Relaxed structures: Fd-3m C(110) on P63/mmc MoTe2(0001)

5 cells of C(110) on 4 of MoTe2(0001), with [001] along [11-20]; the film is strained by −0.4% and −2.4% in the plane and +0.2% along its normal. The learned potential PET-MAD placed the film on the substrate, for up to three pairs of terminations. DFT then relaxed up to 6 Å on each side of the interface, with the rest of the substrate held and the rest of the film rigid, and the same atoms of each slab alone.

The interface (C110H10Mo16Te32), relaxed in r2SCAN+rVV10:
168
Lattice="3.5458 0 0 0 12.2831 0 0 0 56" pbc="T T F"
Te 1.768 1.024 7.39
Te 3.541 4.094 7.39
Te 1.768 7.165 7.39
Te 3.541 10.236 7.39
Mo 3.539 2.048 9.18
Mo 1.766 5.119 9.18
Mo 3.539 8.19 9.18
Mo 1.766 11.26 9.18
Te 1.767 1.024 10.974
Te 3.54 4.094 10.974
Te 1.767 7.165 10.974
Te 3.54 10.236 10.974
Te 0 2.047 14.451
Te 1.773 5.118 14.451
Te 0 8.189 14.451
Te 1.773 11.259 14.451
Mo 1.773 1.024 16.247
Mo 0 4.094 16.247
Mo 1.773 7.165 16.247
Mo 0 10.236 16.247
Te 0 2.047 18.042
Te 1.773 5.118 18.042
Te 0 8.189 18.042
Te 1.773 11.259 18.042
Te 1.773 1.024 21.571
Te 0 4.094 21.571
Te 1.773 7.165 21.571
Te 0 10.236 21.571
Mo 0 2.047 23.366
Mo 1.773 5.118 23.366
Mo 0 8.189 23.366
Mo 1.773 11.259 23.366
Te 1.773 1.024 25.162
Te 0 4.094 25.162
Te 1.773 7.165 25.162
Te 0 10.236 25.162
Te 3.54 2.044 28.616
Te 1.746 5.12 28.613
Te 3.541 8.19 28.621
Te 1.744 11.258 28.624
Mo 1.77 1.027 30.411
Mo 3.516 4.093 30.402
Mo 1.772 7.163 30.411
Mo 3.514 10.235 30.416
Te 0.007 2.054 32.206
Te 1.733 5.112 32.198
Te 0.008 8.183 32.209
Te 1.731 11.265 32.204
C 2.916 0.388 35.604
C 2.221 1.613 35.605
C 2.915 2.844 35.611
C 2.225 4.071 35.611
C 2.919 5.3 35.607
C 2.223 6.526 35.606
C 2.91 7.756 35.616
C 2.219 8.987 35.604
C 2.918 10.211 35.603
C 2.226 11.441 35.619
C 0.384 0.387 36.678
C 1.208 1.614 36.678
C 0.386 2.843 36.676
C 1.206 4.073 36.677
C 0.384 5.301 36.679
C 1.209 6.527 36.679
C 0.384 7.754 36.677
C 1.206 8.983 36.677
C 0.385 10.212 36.677
C 1.206 11.441 36.678
C 3.01 0.389 37.969
C 2.126 1.616 37.968
C 3.009 2.843 37.968
C 2.127 4.071 37.969
C 3.008 5.3 37.969
C 2.129 6.531 37.97
C 3.007 7.762 37.969
C 2.127 8.992 37.967
C 3.011 10.219 37.967
C 2.127 11.445 37.97
C 0.351 0.39 39.224
C 1.239 1.618 39.224
C 0.351 2.846 39.224
C 1.239 4.075 39.224
C 0.351 5.303 39.224
C 1.239 6.531 39.224
C 0.351 7.76 39.224
C 1.239 8.988 39.224
C 0.351 10.216 39.224
C 1.239 11.445 39.224
C 3.011 0.39 40.485
C 2.124 1.618 40.485
C 3.011 2.846 40.485
C 2.124 4.075 40.485
C 3.011 5.303 40.485
C 2.124 6.531 40.485
C 3.011 7.76 40.485
C 2.124 8.988 40.485
C 3.011 10.216 40.485
C 2.124 11.444 40.485
C 0.351 0.39 41.745
C 1.239 1.618 41.745
C 0.351 2.846 41.745
C 1.239 4.075 41.745
C 0.351 5.303 41.745
C 1.239 6.531 41.745
C 0.351 7.76 41.745
C 1.239 8.988 41.745
C 0.351 10.216 41.745
C 1.239 11.445 41.745
C 3.011 0.39 43.006
C 2.124 1.618 43.006
C 3.011 2.846 43.006
C 2.124 4.075 43.006
C 3.011 5.303 43.006
C 2.124 6.531 43.006
C 3.011 7.76 43.006
C 2.124 8.988 43.006
C 3.011 10.216 43.006
C 2.124 11.444 43.006
C 0.351 0.39 44.266
C 1.239 1.618 44.267
C 0.351 2.846 44.266
C 1.239 4.075 44.267
C 0.351 5.303 44.266
C 1.239 6.531 44.267
C 0.351 7.76 44.266
C 1.239 8.988 44.267
C 0.351 10.216 44.266
C 1.239 11.445 44.267
C 3.012 0.389 45.522
C 2.124 1.618 45.521
C 3.012 2.846 45.522
C 2.124 4.074 45.521
C 3.012 5.303 45.522
C 2.124 6.531 45.521
C 3.012 7.759 45.522
C 2.124 8.988 45.521
C 3.012 10.216 45.522
C 2.124 11.444 45.521
C 0.354 0.389 46.778
C 1.237 1.617 46.779
C 0.354 2.845 46.778
C 1.237 4.074 46.779
C 0.354 5.302 46.778
C 1.237 6.531 46.779
C 0.354 7.759 46.778
C 1.237 8.987 46.779
C 0.354 10.215 46.778
C 1.237 11.444 46.779
C 2.998 0.389 48.01
C 2.141 1.617 48.01
C 2.998 2.846 48.01
C 2.141 4.074 48.01
C 2.998 5.302 48.01
C 2.141 6.53 48.01
C 2.998 7.759 48.01
C 2.141 8.987 48.01
C 2.998 10.215 48.01
C 2.141 11.443 48.01
H 0.053 0.388 48.919
H 1.541 1.617 48.921
H 0.053 2.844 48.919
H 1.541 4.073 48.921
H 0.053 5.301 48.919
H 1.541 6.53 48.921
H 0.053 7.758 48.919
H 1.541 8.987 48.921
H 0.053 10.214 48.919
H 1.541 11.443 48.921

The strained slab of Fd-3m C(110) alone (C110H10), relaxed in r2SCAN+rVV10:
120
Lattice="3.5458 0 0 0 12.2831 0 0 0 26.88" pbc="T T F"
C 2.88 0.398 6.788
C 2.19 1.626 6.787
C 2.88 2.855 6.786
C 2.188 4.082 6.789
C 2.88 5.309 6.79
C 2.19 6.539 6.792
C 2.88 7.768 6.79
C 2.189 8.995 6.788
C 2.879 10.223 6.789
C 2.191 11.453 6.788
C 0.351 0.398 7.854
C 1.173 1.626 7.852
C 0.35 2.853 7.853
C 1.171 4.082 7.854
C 0.35 5.309 7.856
C 1.171 6.537 7.856
C 0.351 7.766 7.855
C 1.171 8.995 7.854
C 0.351 10.225 7.853
C 1.172 11.453 7.853
C 2.974 0.398 9.144
C 2.091 1.626 9.145
C 2.975 2.853 9.144
C 2.093 4.082 9.146
C 2.974 5.311 9.145
C 2.093 6.539 9.146
C 2.974 7.766 9.145
C 2.092 8.995 9.146
C 2.976 10.223 9.144
C 2.093 11.451 9.145
C 0.316 0.397 10.399
C 1.203 1.626 10.4
C 0.316 2.854 10.399
C 1.203 4.082 10.4
C 0.316 5.31 10.399
C 1.203 6.539 10.4
C 0.316 7.767 10.399
C 1.203 8.995 10.4
C 0.316 10.224 10.399
C 1.203 11.452 10.4
C 2.976 0.397 11.66
C 2.089 1.625 11.66
C 2.976 2.854 11.66
C 2.089 4.082 11.66
C 2.976 5.311 11.66
C 2.089 6.539 11.66
C 2.976 7.767 11.66
C 2.089 8.995 11.66
C 2.976 10.224 11.66
C 2.089 11.452 11.66
C 0.316 0.397 12.921
C 1.203 1.626 12.921
C 0.316 2.854 12.921
C 1.203 4.082 12.921
C 0.316 5.31 12.921
C 1.203 6.539 12.921
C 0.316 7.767 12.921
C 1.203 8.995 12.921
C 0.316 10.224 12.921
C 1.203 11.452 12.921
C 2.976 0.397 14.181
C 2.089 1.625 14.181
C 2.976 2.854 14.181
C 2.089 4.082 14.181
C 2.976 5.311 14.181
C 2.089 6.539 14.181
C 2.976 7.767 14.181
C 2.089 8.995 14.181
C 2.976 10.224 14.181
C 2.089 11.452 14.181
C 0.316 0.397 15.442
C 1.203 1.626 15.442
C 0.316 2.854 15.442
C 1.203 4.082 15.442
C 0.316 5.31 15.442
C 1.203 6.539 15.442
C 0.316 7.767 15.442
C 1.203 8.995 15.442
C 0.316 10.224 15.442
C 1.203 11.452 15.442
C 2.977 0.397 16.697
C 2.089 1.625 16.697
C 2.977 2.853 16.697
C 2.089 4.082 16.697
C 2.977 5.31 16.697
C 2.089 6.538 16.697
C 2.977 7.767 16.697
C 2.089 8.995 16.697
C 2.977 10.223 16.697
C 2.089 11.451 16.697
C 0.319 0.396 17.954
C 1.202 1.625 17.954
C 0.319 2.853 17.954
C 1.202 4.082 17.954
C 0.319 5.309 17.954
C 1.202 6.538 17.954
C 0.319 7.766 17.954
C 1.202 8.995 17.954
C 0.319 10.223 17.954
C 1.202 11.451 17.954
C 2.962 0.396 19.185
C 2.106 1.624 19.185
C 2.962 2.853 19.185
C 2.106 4.081 19.185
C 2.962 5.31 19.185
C 2.106 6.537 19.185
C 2.962 7.766 19.185
C 2.106 8.994 19.185
C 2.962 10.223 19.185
C 2.106 11.451 19.185
H 0.018 0.395 20.095
H 1.506 1.624 20.096
H 0.018 2.852 20.095
H 1.506 4.081 20.096
H 0.018 5.308 20.095
H 1.506 6.537 20.096
H 0.018 7.765 20.095
H 1.506 8.994 20.096
H 0.018 10.222 20.095
H 1.506 11.451 20.096
